Relaxed structures: amorphous SiO2/HfO2 with an oxide layer of 50% Nd and 50% Sr

Each slab has the added oxide between SiO2 below and HfO2 above. Learned potentials melted, quenched and relaxed it. DFT then relaxed only its middle, for up to 12 steps.

A slab (Hf24Nd4O106Si24Sr4), relaxed in r2SCAN:
162
Lattice="10.5 0 0 0 10.5 0 0 0 29" pbc="T T F"
O 0.076 7.246 5.013
O 2.615 6.814 5.189
O 7.717 6.801 5.543
O 3.907 4.44 5.594
O 5.443 2.107 5.68
O 6.523 4.466 5.731
O 1.752 9.341 5.655
O 3.986 0.092 5.84
O 5.176 6.732 5.832
Si 1.427 7.761 5.765
Si 9.23 7.217 5.942
Si 3.738 6.014 6.022
O 6.92 10.473 6.025
O 9.103 8.836 6.128
Si 5.208 3.607 6.157
Si 6.545 5.991 6.298
Si 5.449 0.635 6.359
Si 2.524 10.424 6.587
O 1.488 1.186 6.813
Si 8.323 10.082 6.796
O 9.348 0.839 6.998
O 10.342 3.313 7.027
O 9.539 5.99 6.987
O 1.266 7.563 7.382
Si 0.108 1.765 7.507
O 3.376 6.123 7.607
O 5.057 3.62 7.773
Si 10.142 4.735 7.807
O 6.45 5.825 7.949
O 5.37 0.556 7.979
O 2.964 9.984 8.106
O 7.96 9.428 8.222
O 1.083 5.178 8.418
Si 2.001 6.512 8.378
Si 5.653 4.68 8.836
Si 4.172 0.146 8.984
O 0.085 1.802 9.095
O 9.188 4.735 9.141
O 7.388 1.006 9.487
O 3.161 1.395 9.574
O 6.694 3.695 9.725
O 9.841 7.347 9.737
Si 8.008 10.005 9.736
O 4.526 5.148 9.833
O 2.594 7.063 9.796
Si 9.17 6.006 10.226
Si 7.193 2.321 10.401
O 4.837 10.239 10.429
O 9.43 10.445 10.529
Si 10 1.499 10.557
Si 3.798 6.293 10.701
O 7.552 6.304 10.71
O 7.225 8.967 10.686
Si 2.345 1.013 10.965
O 8.747 2.468 11.047
O 5.043 7.32 11.022
O 1.867 10.032 11.068
Si 6.658 7.57 11.334
O 0.9 1.916 11.401
Sr 0.799 8.046 11.438
O 6.115 1.864 11.523
O 9.902 5.48 11.604
Si 4.959 0.725 11.774
O 2.899 5.546 11.787
O 3.499 1.46 12.057
Nd 1.21 4.212 12.582
Sr 7.736 5.003 12.914
O 6.86 7.538 12.93
O 5.363 0.054 13.169
O 5.57 4.014 13.321
O 3.686 7.027 13.687
O 0.944 7.533 13.994
O 10.023 4.277 14.178
O 2.618 4.243 14.345
Hf 4.385 5.136 14.303
Si 2.44 7.492 14.602
Nd 5.45 8.716 14.641
Nd 5.555 2.001 14.806
O 7.966 2.633 14.847
Si 8.982 3.799 15.322
O 5.718 6.483 15.344
O 3.122 8.8 15.302
O 8.141 5.197 15.603
O 3.441 1.365 15.712
Nd 9.897 7.022 15.812
O 6.55 0.024 15.931
O 5.049 4.029 16
O 2.322 6.576 15.997
Sr 8.929 0.859 16.316
O 9.779 3.351 16.678
Sr 2.133 4.061 16.781
O 9.975 9.103 16.759
Hf 6.28 5.411 16.901
Si 2.885 0.839 17.107
O 5.042 8.726 17.159
Hf 3.276 7.944 17.258
O 2.284 9.851 17.452
O 0.075 6.026 17.617
O 1.68 1.796 17.702
O 4.507 6.086 17.917
O 7.897 6.389 17.884
Hf 6.109 10.265 17.986
O 4.28 0.852 18.06
O 7.506 1.223 18.097
O 7.284 3.911 18.131
Hf 9.226 4.547 18.342
Hf 0.414 9.35 18.475
O 1.863 7.826 18.731
O 3.397 3.536 18.932
O 7.101 8.955 19.036
O 0.767 4.212 19.051
O 10.285 0.5 19.351
O 9.855 8.049 19.52
Hf 0.812 2.214 19.59
Hf 7.33 2.43 19.643
Hf 0.767 6.342 19.599
O 9.275 2.913 19.656
Hf 4.409 5.136 19.684
Hf 7.83 7.303 19.682
Hf 4.201 1.948 19.79
O 5.949 0.821 20.111
O 5.625 3.447 20.092
O 9.337 5.702 20.157
O 6.152 6.101 20.199
O 2.442 1.071 20.256
O 2.603 5.799 20.266
O 0.762 7.227 21.838
O 4.245 7.228 21.839
O 7.755 7.222 21.836
O 0.758 1.98 21.857
O 4.249 1.98 21.856
O 7.755 1.975 21.854
O 0.757 4.698 22.049
O 4.257 4.699 22.05
O 7.756 4.693 22.04
O 7.757 9.948 22.033
O 0.759 9.952 22.04
O 4.255 9.952 22.04
Hf 2.507 0.571 22.337
Hf 6.007 0.566 22.332
Hf 9.508 0.565 22.332
Hf 2.506 5.815 22.328
Hf 6.007 5.81 22.323
Hf 9.507 5.809 22.323
Hf 0.756 3.228 23.444
Hf 4.256 3.229 23.443
Hf 7.757 3.226 23.44
Hf 0.759 8.475 23.424
Hf 4.255 8.477 23.425
Hf 7.757 8.474 23.419
O 2.506 1.933 23.819
O 6.007 1.93 23.809
O 9.506 1.928 23.812
O 2.505 7.183 23.803
O 6.005 7.181 23.79
O 9.508 7.178 23.791
O 9.505 9.618 23.849
O 2.507 4.378 23.863
O 6.01 4.375 23.862
O 9.503 4.373 23.861
O 2.507 9.625 23.856
O 6.009 9.621 23.851

A slab (Hf24Nd4O106Si24Sr4), relaxed in r2SCAN:
162
Lattice="10.5 0 0 0 10.5 0 0 0 29" pbc="T T F"
O 3.533 9.895 5.008
O 1.272 0.677 5.096
O 3.287 2.171 5.063
O 3.229 7.18 5.357
O 9.991 2.781 5.45
Si 2.821 0.724 5.61
O 2.45 4.68 5.574
O 9.232 0.253 5.799
O 5.011 3.895 5.751
Si 0.002 1.269 5.857
O 7.404 2.807 5.907
Si 3.462 3.5 5.97
Si 3.416 8.642 6.038
Si 2.376 6.126 6.268
Si 8.826 3.444 6.378
O 0.836 6.633 6.43
O 8.62 5.064 6.477
Si 6.089 3.212 6.754
O 1.993 8.897 6.834
O 7.237 9.408 6.925
O 4.726 8.61 6.971
Si 8.752 9.887 7.099
O 3.221 0.674 7.217
O 6.768 6.92 7.171
O 9.786 8.64 7.271
O 0.48 1.343 7.417
Si 0.744 7.982 7.36
O 5.498 1.942 7.577
O 3.233 3.182 7.569
Si 7.53 5.58 7.593
Si 6.188 8.374 7.589
O 6.457 4.384 7.806
O 3.021 6.167 7.783
O 9.069 2.975 7.92
Si 3.953 1.817 8.118
O 8.807 0.345 8.418
Si 9.789 1.639 8.477
O 1.097 7.606 8.891
O 8.447 5.818 8.969
O 0.607 5.095 9.127
Si 1.888 6.168 9.091
O 6.247 8.759 9.208
O 3.795 1.432 9.62
O 10.315 1.343 9.97
Si 9.662 5.296 9.963
O 9.136 3.809 10.509
O 2.644 6.15 10.483
Si 6.81 9.496 10.603
O 6.323 0.588 10.71
O 8.461 9.638 10.668
Si 9.548 0.311 11.019
Si 3.214 1.749 11.081
O 2.144 2.888 11.163
O 10.073 6.127 11.296
O 2.805 0.228 11.595
Sr 3.848 8.069 11.598
Si 8.593 3.029 11.802
O 6.198 8.712 11.843
O 0.23 9.958 11.755
O 8.828 1.423 11.95
Si 6.116 1.614 11.946
O 4.569 2.261 11.867
O 6.958 3.056 11.86
Nd 1.649 4.751 12.268
Si 1.558 10.411 12.629
O 9.353 3.688 13.024
O 3.418 6.127 12.968
Nd 10.361 7.665 13.259
O 1.908 9.01 13.388
O 6.156 1.149 13.453
O 1.336 1.199 13.5
Nd 4.822 3.357 14.039
O 9.041 9.088 14.131
O 2.585 3.584 14.224
O 0.053 5.509 14.322
Si 3.938 6.604 14.434
O 4.309 8.22 14.433
Sr 6.567 9.47 14.406
Si 9.641 4.191 14.551
O 5.125 5.577 14.858
Hf 1.797 1.978 15.352
O 0.048 3.124 15.37
O 8.271 4.231 15.406
O 3.91 1.616 15.513
O 2.666 6.665 15.476
Hf 2.452 8.788 15.621
O 0.571 8.035 15.705
O 1.276 0.018 15.882
O 8.594 0.797 16.04
O 6.167 2.835 16.017
Hf 9.727 9.52 16.01
O 7.792 8.789 16.484
Si 5.122 1.699 16.603
Hf 8.309 2.556 16.681
O 5.777 0.232 16.769
Nd 1.353 5.169 16.755
Sr 5.998 5.152 16.998
O 2.115 2.832 17.175
O 3.512 9.025 17.264
O 3.707 5.331 17.778
O 9.853 5.673 17.774
O 9.73 2.802 17.926
Hf 7.368 10.09 17.889
O 4.67 2.479 18.01
O 9.571 9.729 18.092
O 7.236 1.748 18.48
Hf 2.758 2.464 19.028
O 6.157 9.054 18.995
O 1.575 6.575 19.055
Hf 3.971 9.352 19.149
O 6.516 4.491 19.288
O 1.287 1.191 19.431
O 1.471 3.987 19.544
O 2.045 9.227 19.534
Hf 3.227 5.733 19.582
Hf 10.295 5.946 19.611
Hf 10.278 2.545 19.75
Hf 5.888 2.742 19.694
Hf 0.209 9.74 19.744
O 4.121 0.847 19.961
Sr 6.82 6.973 20.072
O 4.191 7.496 20.118
O 4.026 3.867 20.218
O 9.467 7.736 20.212
O 9.415 0.768 20.341
O 9.344 4.261 20.345
O 0.23 2.448 21.911
O 5.477 2.453 21.895
O 0.23 5.95 21.912
O 5.479 5.955 21.891
O 0.228 9.446 21.908
O 5.477 9.456 21.894
O 2.952 2.453 22.093
O 8.204 2.456 22.099
O 2.949 5.953 22.088
O 8.206 5.958 22.1
O 2.95 9.45 22.09
O 8.202 9.459 22.101
Hf 4.069 0.702 22.376
Hf 9.32 0.706 22.395
Hf 4.068 4.205 22.375
Hf 9.321 4.206 22.395
Hf 4.068 7.703 22.373
Hf 9.32 7.708 22.394
Hf 1.489 2.449 23.49
Hf 6.73 2.457 23.483
Hf 1.488 5.95 23.49
Hf 6.73 5.957 23.48
Hf 1.488 9.448 23.488
Hf 6.729 9.458 23.483
O 5.437 4.21 23.849
O 5.437 7.707 23.847
O 0.197 0.7 23.864
O 2.639 0.699 23.907
O 5.439 0.709 23.851
O 7.88 0.709 23.918
O 0.193 4.198 23.868
O 2.636 4.204 23.907
O 7.877 4.207 23.912
O 0.193 7.706 23.867
O 2.637 7.697 23.908
O 7.877 7.709 23.913

A slab (Hf24Nd4O106Si24Sr4), relaxed in r2SCAN:
162
Lattice="10.5 0 0 0 10.5 0 0 0 29" pbc="T T F"
O 6.418 1.572 5.191
O 6.151 4.342 5.217
O 4.098 6.416 5.192
O 1.29 6.825 5.236
O 9.166 7.465 5.336
O 8.534 3.008 5.364
O 7.341 9.453 5.498
O 0.769 2.7 5.763
Si 6.956 3.012 5.76
O 10.021 4.987 5.826
Si 5.498 5.743 5.824
O 6.619 6.899 5.768
O 4.811 10.078 5.756
Si 2.75 7.057 5.931
Si 6.309 0.128 5.95
Si 10.364 6.546 5.966
Si 7.791 7.989 6.051
O 2.642 0.963 6.221
Si 9.867 3.431 6.171
O 2.774 8.665 6.162
Si 3.431 10.082 6.585
Si 2.055 2.389 6.719
O 3.116 3.634 6.74
O 5.06 5.32 7.331
O 2.64 6.227 7.325
O 6.863 2.955 7.394
O 6.517 0.387 7.535
O 10.346 6.828 7.577
O 9.66 3.035 7.746
Si 3.524 4.917 7.684
O 8.091 8.083 7.659
O 3.594 10.123 8.191
O 1.585 2.335 8.277
Si 6.589 1.735 8.421
Si 9.029 7.041 8.498
O 8.13 5.674 8.672
Si 0.393 3.362 8.808
O 0.979 4.834 8.842
O 5.083 1.941 9.041
O 3.582 4.59 9.287
O 7.755 1.627 9.551
Si 3.46 9.42 9.683
O 3.705 7.87 9.755
O 9.453 7.634 9.96
O 10.268 0.523 10.098
Si 7.401 5.51 10.137
O 6.062 4.644 10.184
Nd 2.038 6.314 10.243
Si 4.094 1.559 10.302
O 10.272 3.134 10.314
O 1.904 9.604 10.251
O 2.461 1.615 10.384
O 7.949 9.708 10.384
Si 8.689 0.666 10.459
Si 4.534 4.365 10.638
O 7.024 7.058 10.568
O 4.377 10.475 10.62
Si 1.292 0.527 10.815
Si 8.155 8.185 10.827
O 8.438 4.854 11.21
O 4.476 2.845 11.262
Si 9.957 4.268 11.447
O 0.524 5.4 11.686
O 3.845 5.371 11.669
O 8.585 1.092 12.041
O 1.114 0.619 12.392
O 8.42 8.175 12.438
O 9.87 3.337 12.847
O 5.754 8.716 13.014
Si 8.896 2.079 13.287
Si 7.151 8.268 13.537
Sr 10.294 9.551 13.483
O 1.667 8.157 13.83
O 7.564 2.702 13.948
Sr 4.198 5.301 14.062
Sr 3.829 9.427 14.228
O 7.09 6.824 14.387
O 9.609 1.254 14.512
O 1.828 5.235 14.53
Nd 1.17 3.086 14.659
O 7.842 9.201 14.727
O 3.616 3.178 15.054
Nd 7.845 4.72 15.295
Hf 1.662 7.007 15.337
O 2.37 0.932 15.418
O 3.577 7.255 15.61
O 4.962 0.776 15.761
Nd 7.327 1.261 15.81
O 9.907 4.052 15.784
Si 3.667 1.798 15.854
O 6.277 3.387 16.293
Hf 7.272 7.841 16.268
O 5.552 8.847 16.337
O 0.532 8.328 16.496
O 8.648 6.388 16.752
Sr 0.216 0.336 16.865
O 5.988 6.135 17.03
O 1.255 2.537 17.252
O 8.868 2.167 17.38
O 8.541 9.022 17.364
O 3.903 2.135 17.507
Hf 4.455 7.388 17.537
O 3.485 5.539 17.629
O 3.272 9.174 17.554
O 0.66 5.657 17.668
Hf 10.299 3.763 17.797
Hf 5.104 4.115 17.775
Hf 4.915 10.419 17.818
Hf 10.004 7.338 17.915
O 6.722 0.697 18.157
O 5.858 8.739 18.724
O 1.326 0.411 18.995
Hf 2.41 2.224 19.086
O 6.346 3.533 19.067
Hf 7.847 2.255 19.177
Hf 2.211 5.632 19.201
O 1.121 7.555 19.241
Hf 7.722 9.328 19.228
Hf 2.269 9.191 19.29
O 1.223 3.842 19.403
O 9.133 3.75 19.495
O 3.729 3.888 19.541
O 3.661 7.362 19.521
O 3.878 0.38 19.561
O 8.906 7.706 19.574
O 8.854 0.438 19.672
O 2.57 2.181 21.274
O 7.82 2.181 21.277
O 2.57 5.683 21.274
O 7.82 5.682 21.277
O 2.571 9.181 21.274
O 7.821 9.179 21.276
O 5.099 2.18 21.472
O 10.348 2.178 21.477
O 5.099 5.679 21.471
O 10.348 5.678 21.475
O 5.098 9.18 21.471
O 10.349 9.178 21.474
Hf 3.988 0.431 21.759
Hf 9.237 0.426 21.761
Hf 3.987 3.931 21.757
Hf 9.236 3.927 21.762
Hf 3.986 7.43 21.757
Hf 9.236 7.427 21.762
Hf 1.323 2.177 22.861
Hf 6.573 2.179 22.862
Hf 1.324 5.677 22.862
Hf 6.573 5.679 22.862
Hf 1.325 9.176 22.861
Hf 6.572 9.179 22.861
O 2.621 0.429 23.231
O 7.869 0.428 23.234
O 2.619 3.929 23.23
O 7.869 3.931 23.235
O 2.62 7.43 23.233
O 7.869 7.43 23.236
O 0.179 0.426 23.287
O 5.428 0.43 23.284
O 0.178 3.928 23.29
O 5.428 3.931 23.285
O 0.18 7.427 23.286
O 5.428 7.43 23.283

A slab (Hf24Nd4O106Si24Sr4), relaxed in r2SCAN:
162
Lattice="10.5 0 0 0 10.5 0 0 0 29" pbc="T T F"
O 2.559 4.74 5.037
O 5.259 4.156 5.107
O 4.433 6.752 5.051
O 10.474 4.151 5.374
Si 4.066 5.213 5.485
O 2.59 8.597 5.484
O 5.133 9.379 5.547
O 5.955 1.586 5.591
O 7.864 3.404 5.785
O 10.284 9.016 5.762
Si 4.122 8.143 5.89
Si 6.244 3.152 5.971
Si 1.242 4.993 5.989
O 0.971 6.608 6.02
O 7.634 10.082 6.048
Si 6.064 0.06 6.205
Si 1.165 8.214 6.191
Si 9.262 3.897 6.449
Si 8.955 9.348 6.687
O 3.843 5.244 7.084
O 9.126 5.378 7.091
O 8.441 7.936 7.261
O 5.896 3.523 7.517
O 1.379 4.453 7.54
O 4.256 7.725 7.488
O 5.434 0.229 7.705
O 9.848 2.943 7.663
O 1.408 8.662 7.724
O 6.817 6.023 7.864
Si 8.358 6.497 7.941
O 9.446 10.3 7.901
Si 3.867 6.323 8.278
Si 0.545 3.571 8.638
Si 6.134 4.733 8.578
O 1.527 2.295 9.109
O 2.522 6.7 9.092
Si 5.879 0.311 9.226
O 7.373 0.914 9.207
Si 1.784 8.157 9.237
Si 8.835 0.258 9.326
O 4.808 5.44 9.278
O 8.804 6.388 9.505
O 4.839 1.294 9.93
O 7.035 4.454 9.902
O 5.957 9.341 9.894
O 9.694 1.341 10.141
O 2.762 9.153 10.052
O 0.665 4.199 10.167
O 0.483 8.021 10.201
O 8.779 9.396 10.222
Si 1.636 2.876 10.638
Si 7.803 5.781 10.643
O 6.619 6.925 10.881
O 3.198 2.911 11.15
Si 6.044 8.407 11.2
Si 9.987 8.841 11.17
Si 4.217 1.603 11.393
Si 3.184 9.186 11.647
Si 10.07 1.228 11.74
O 4.548 8.262 11.77
O 3.463 0.278 11.926
O 0.9 2.156 11.876
O 0.085 10.168 11.907
O 8.154 5.203 12.05
Sr 5.717 4.413 12.288
O 9.296 7.922 12.332
O 5.391 2.084 12.356
O 6.932 9.098 12.384
O 8.922 1.678 12.719
O 2.188 8.559 12.7
Si 8.132 8.522 13.348
Nd 7.034 1.215 13.877
O 8.665 9.741 14.24
O 6.722 3.726 14.308
Sr 8.836 5.273 14.347
O 7.649 7.47 14.479
O 5.163 10.265 14.537
Nd 1.492 8.874 14.82
O 10.434 7.234 15.438
O 4.648 2.227 15.531
Si 4.35 0.603 15.614
O 2.716 0.595 15.777
Sr 5.533 8.166 15.908
O 7.369 1.766 16.118
Hf 9.055 8.588 16.104
Hf 6.327 3.58 16.212
O 9.492 3.93 16.194
O 1.648 3.583 16.344
O 10.443 9.988 16.251
O 3.039 8.498 16.404
O 7.013 5.39 16.648
Nd 10.367 1.973 16.706
O 4.417 4.582 16.705
O 7.396 9.518 16.787
Hf 3.25 2.88 16.97
O 4.815 0.068 17.128
Nd 0.068 5.407 17.564
Hf 6.894 0.632 17.838
O 8.859 7.273 17.79
Hf 2.753 9.897 17.799
O 5.683 2.374 18.091
O 2.159 1.418 18.171
O 5.488 7.235 18.229
O 2.196 6.369 18.282
O 8.78 1.422 18.403
Hf 4.09 5.67 18.43
Hf 7.364 6.014 18.53
O 1.165 9.115 18.791
O 0.402 3.453 18.887
O 3.307 3.783 18.957
O 8.578 4.533 19.009
O 5.767 4.805 19.269
O 3.706 9.112 19.379
O 6.716 9.799 19.407
Hf 9.091 2.761 19.845
Hf 1.981 7.632 19.83
Sr 9.187 8.828 19.839
Hf 1.915 2.464 19.87
Hf 5.383 2.977 19.971
Hf 5.509 8.371 20
O 3.833 6.69 20.331
O 0.257 6.856 20.325
O 7.173 7.112 20.298
O 0.199 1.502 20.409
O 3.792 1.721 20.391
O 7.17 2.124 20.363
O 1.978 5.039 21.954
O 5.48 5.039 21.954
O 8.981 5.039 21.953
O 1.98 10.288 21.955
O 5.478 10.289 21.955
O 8.981 10.288 21.956
O 1.98 2.313 22.147
O 5.48 2.314 22.15
O 8.977 2.314 22.147
O 1.979 7.565 22.146
O 5.479 7.565 22.149
O 8.979 7.565 22.147
Hf 0.228 1.199 22.437
Hf 3.729 1.199 22.438
Hf 7.228 1.2 22.439
Hf 0.228 6.449 22.436
Hf 3.728 6.45 22.436
Hf 7.228 6.45 22.436
Hf 1.98 3.785 23.537
Hf 5.48 3.786 23.537
Hf 8.979 3.786 23.537
Hf 1.979 9.035 23.538
Hf 5.48 9.036 23.539
Hf 8.98 9.035 23.539
O 0.228 5.08 23.91
O 3.728 5.079 23.91
O 7.231 5.079 23.91
O 0.23 10.33 23.913
O 3.729 10.329 23.913
O 7.229 10.328 23.912
O 0.228 2.638 23.96
O 3.729 2.638 23.963
O 7.228 2.637 23.965
O 0.229 7.887 23.962
O 3.728 7.887 23.962
O 7.23 7.887 23.964

A slab (Hf24Nd4O106Si24Sr4), relaxed in r2SCAN:
162
Lattice="10.5 0 0 0 10.5 0 0 0 29" pbc="T T F"
O 8.712 0.802 5.142
O 3.571 0.845 5.309
O 0.924 1.578 5.256
O 3.072 6.178 5.298
O 9.361 3.34 5.384
O 2.744 3.464 5.397
O 6.132 10.405 5.54
O 8.337 8.736 5.583
Si 9.87 1.815 5.721
O 0.664 5.128 5.705
Si 2.43 1.911 5.826
O 8.807 6.131 5.793
O 4.128 8.732 5.768
Si 2.249 4.91 5.946
Si 7.721 10.218 5.885
Si 9.651 4.77 6.127
Si 4.583 10.281 6.067
Si 3.612 7.319 6.354
Si 8.448 7.494 6.623
O 4.711 6.505 7.232
O 9.931 1.533 7.325
O 7.008 7.413 7.317
O 2.352 7.602 7.363
O 2.51 1.845 7.453
O 7.852 10.403 7.498
O 2.392 4.998 7.571
O 4.439 0.126 7.67
O 9.295 4.494 7.7
O 9.434 7.773 7.901
O 7.606 2.42 7.994
O 6.715 4.896 8.082
Si 6.062 6.389 8.092
Si 8.604 1.15 8.179
Si 2.115 6.365 8.402
Si 3.667 1.329 8.471
Si 7.96 3.932 8.452
O 4.771 2.489 8.847
O 0.692 6.462 9.148
O 0.859 9.165 9.156
Si 10.316 7.869 9.274
O 8.938 0.642 9.619
O 3.185 6.605 9.638
O 5.782 6.853 9.636
O 2.937 0.566 9.711
O 7.326 3.671 9.978
Si 5.966 2.651 10.089
Si 1.619 10.137 10.209
Sr 7.356 9.183 10.543
O 0.719 0.977 10.626
O 6.458 1.235 10.646
Si 4.429 6.963 10.619
O 9.439 7.907 10.58
Si 9.633 1.186 11.011
O 4.609 8.443 11.248
O 9.463 2.733 11.289
O 5.102 3.362 11.269
O 2.51 3.937 11.49
O 1.981 9.539 11.614
O 4.411 5.851 11.825
O 9.013 0.109 12.028
Si 3.994 4.279 12.011
Nd 0.17 4.54 12.078
Nd 2.501 1.565 12.271
Si 4.798 9.3 12.736
O 4.365 0.405 12.833
O 6.426 9.448 12.76
Nd 7.058 1.19 12.976
Sr 0.229 8.886 13.262
O 0.885 2.959 13.479
O 0.548 6.488 13.507
O 4.033 3.664 13.551
O 9.062 4.911 13.746
O 1.144 0.548 13.895
O 3.974 8.553 13.866
O 9.058 1.741 14.18
O 6.554 3.085 14.318
Si 0.18 1.776 14.376
Si 9.89 6.069 14.56
Si 5.057 3.384 14.869
O 8.845 7.335 14.916
Sr 3.489 6.758 15.315
Sr 3.128 10.383 15.366
Nd 8.552 3.593 15.636
O 4.716 1.986 15.692
O 4.914 4.727 15.745
O 1.386 8.626 15.698
O 6.222 8.188 15.789
O 0.299 2.042 15.947
O 10.412 5.293 15.878
Si 7.538 7.257 15.963
O 7.292 5.669 16.268
O 2.296 6.454 17.384
O 7.925 7.914 17.424
O 1.911 0.202 17.517
Hf 0.75 8.813 17.505
O 4.513 10.284 17.489
Hf 5.481 1.664 17.661
O 7.025 3.113 17.734
O 1.74 3.445 17.708
O 9.705 3.566 17.733
Hf 5.741 5.046 17.726
O 4.924 6.945 17.727
O 9.89 10.384 17.663
Hf 0.567 1.735 17.939
O 4.484 3.436 17.881
Hf 0.705 5.245 17.872
O 10.236 7.056 17.89
Hf 5.986 8.803 17.944
O 6.986 0.273 18.003
O 7.342 5.414 19.007
O 2.123 8.623 19.024
Hf 3.313 6.878 19.118
Hf 8.452 3.682 19.211
Hf 8.66 7.077 19.185
Hf 8.58 10.293 19.197
Hf 3.172 10.415 19.159
Hf 3.046 3.489 19.26
O 4.635 1.535 19.545
O 1.978 1.677 19.525
O 2.017 5.248 19.547
O 9.498 1.72 19.553
O 4.601 5.202 19.616
O 9.807 5.215 19.648
O 4.582 8.742 19.609
O 7.268 8.67 19.553
O 9.848 8.758 19.709
O 3.41 3.448 21.303
O 8.664 3.466 21.302
O 3.415 6.938 21.309
O 8.667 6.966 21.301
O 3.409 10.461 21.312
O 8.662 10.455 21.31
O 0.687 3.459 21.504
O 5.939 3.457 21.49
O 0.694 6.96 21.501
O 5.94 6.954 21.492
O 0.688 10.457 21.517
O 5.934 10.458 21.506
Hf 4.818 1.709 21.793
Hf 10.075 1.709 21.795
Hf 4.819 5.204 21.787
Hf 10.074 5.212 21.788
Hf 4.826 8.703 21.79
Hf 10.074 8.707 21.8
Hf 2.158 3.455 22.891
Hf 7.403 3.462 22.883
Hf 2.158 6.951 22.893
Hf 7.408 6.957 22.883
Hf 2.159 10.455 22.9
Hf 7.406 10.459 22.891
O 1.008 1.71 23.325
O 3.449 1.708 23.269
O 6.256 1.714 23.316
O 8.694 1.716 23.257
O 1.005 5.21 23.321
O 3.448 5.195 23.263
O 6.253 5.208 23.312
O 8.695 5.216 23.253
O 1.01 8.702 23.33
O 3.45 8.699 23.257
O 6.259 8.705 23.314
O 8.698 8.708 23.266

A slab (Hf24Nd4O106Si24Sr4), relaxed in r2SCAN:
162
Lattice="10.5 0 0 0 10.5 0 0 0 29" pbc="T T F"
O 4.519 5.859 5.033
O 4.384 8.617 5.134
O 6.736 7.377 5.172
O 4.951 3.143 5.367
O 8.844 5.83 5.51
O 5.227 0.574 5.569
Si 5.155 7.275 5.556
O 8.979 3.137 5.709
O 2.621 10.382 5.821
O 0.638 4.596 5.966
Si 4.517 4.554 6.024
Si 4.161 9.939 6.041
Si 8.043 7.101 6.106
O 8.569 0.456 6.215
Si 9.541 4.578 6.225
O 9.036 8.365 6.168
O 1.422 2.11 6.276
Si 5.426 1.963 6.384
Si 8.461 1.982 6.731
O 3.075 4.313 6.717
Si 1.624 3.633 6.831
Si 1.598 0.597 6.857
O 6.899 2.22 6.95
Si 9.264 9.726 7.005
O 0.322 10.137 7.05
O 5.689 4.797 7.13
O 5.017 7.252 7.182
O 7.51 6.721 7.604
O 4.508 1.939 7.738
O 4.37 9.854 7.68
O 9.303 4.631 7.859
Si 6.006 6.187 7.903
O 9.339 2.092 8.112
O 2.257 0.732 8.335
O 1.1 3.578 8.384
Si 3.866 0.668 8.522
O 8.564 9.489 8.472
Si 10.008 3.449 8.744
O 5.85 6.126 9.504
Si 8.711 9.083 10.049
O 4.223 0.474 10.079
O 9.746 3.779 10.272
O 5.207 8.528 10.252
O 10.327 8.754 10.335
O 7.781 7.752 10.36
Si 6.233 7.311 10.556
O 2.592 9.054 10.729
Si 4.164 9.556 10.936
O 8.197 10.21 11.04
Si 1.072 9.191 11.27
O 7.362 3.76 11.496
Si 8.966 3.619 11.662
O 0.863 0.221 11.794
O 5.96 6.813 12.082
O 9.338 2.139 12.161
O 4.901 4.458 12.441
O 4.592 9.853 12.446
O 5.672 1.896 12.493
Si 6.152 3.41 12.53
O 3.327 6.533 12.572
O 1.047 8.166 12.599
O 9.474 4.761 12.686
Si 10.497 1.203 12.83
Nd 7.108 10.489 12.933
Si 4.844 6.016 12.967
Sr 3.381 1.325 13.228
Si 2.055 7.092 13.383
O 1.109 2.02 13.621
O 9.573 0.263 13.758
O 1.051 5.904 13.861
O 6.754 3.624 14.039
Si 10.063 5.198 14.111
O 7.723 8.653 14.18
O 5.138 6.151 14.553
Nd 9.921 8.732 14.62
O 2.544 7.867 14.691
O 9.223 6.386 14.886
O 7.153 1.321 15.284
Si 6.328 2.724 15.319
O 10.272 4.104 15.25
O 4.71 2.293 15.463
O 2.501 0.177 15.645
Nd 7.012 7.07 15.681
Sr 0.545 1.946 16.015
O 6.641 3.773 16.511
Hf 2.575 8.571 16.545
O 0.563 8.165 16.579
O 9.707 10.292 16.621
Sr 4.165 4.906 16.699
Hf 3.952 0.835 16.802
O 7.01 9.053 16.76
Nd 0.284 5.71 16.923
Hf 7.775 0.283 16.971
O 4.329 9.428 16.988
O 1.869 3.911 17.299
O 2.597 6.747 17.484
O 5.924 1.106 17.886
O 8.788 2.123 17.906
O 5.719 6.402 17.955
O 9.088 7.446 18.007
O 2.511 1.477 18.08
O 8.94 4.941 18.063
Hf 7.489 3.667 18.342
Hf 10.232 9.056 18.3
O 1.98 9.085 18.599
O 5.418 3.694 18.883
Sr 5.822 8.864 18.888
O 8.383 10.156 18.918
Hf 1.956 3.738 19.242
O 0.771 5.388 19.319
O 3.381 5.165 19.549
Hf 2.188 6.973 19.511
O 0.293 0.035 19.685
O 4.248 0.044 19.733
Hf 9.244 1.295 19.718
Hf 5.353 1.788 19.701
Hf 8.871 6.346 19.665
Hf 2.316 0.436 19.776
Hf 5.401 5.71 19.755
O 7.327 4.971 19.972
O 7.355 2.265 20.125
O 0.418 2.58 20.109
O 0.218 7.752 20.082
O 3.491 2.481 20.224
O 4.001 7.579 20.162
O 7.338 7.552 20.206
O 2.078 1.216 21.81
O 5.57 1.214 21.811
O 9.065 1.214 21.812
O 2.074 6.472 21.785
O 5.567 6.467 21.79
O 9.066 6.469 21.786
O 2.074 3.743 21.995
O 5.57 3.74 22.006
O 9.07 3.74 22.001
O 2.076 8.999 21.983
O 5.579 8.997 21.986
O 9.074 8.997 21.984
Hf 0.323 2.628 22.293
Hf 3.821 2.625 22.297
Hf 7.319 2.626 22.299
Hf 0.325 7.882 22.264
Hf 3.826 7.88 22.265
Hf 7.325 7.879 22.268
Hf 2.073 5.22 23.374
Hf 5.57 5.22 23.381
Hf 9.072 5.22 23.376
Hf 2.077 10.458 23.388
Hf 5.577 10.458 23.39
Hf 9.075 10.458 23.389
O 0.321 6.512 23.735
O 3.819 6.512 23.743
O 7.319 6.513 23.744
O 0.324 1.254 23.763
O 3.824 1.252 23.772
O 7.319 1.254 23.773
O 0.324 4.073 23.81
O 3.818 4.07 23.818
O 7.322 4.073 23.816
O 0.326 9.31 23.802
O 3.828 9.308 23.802
O 7.328 9.309 23.807
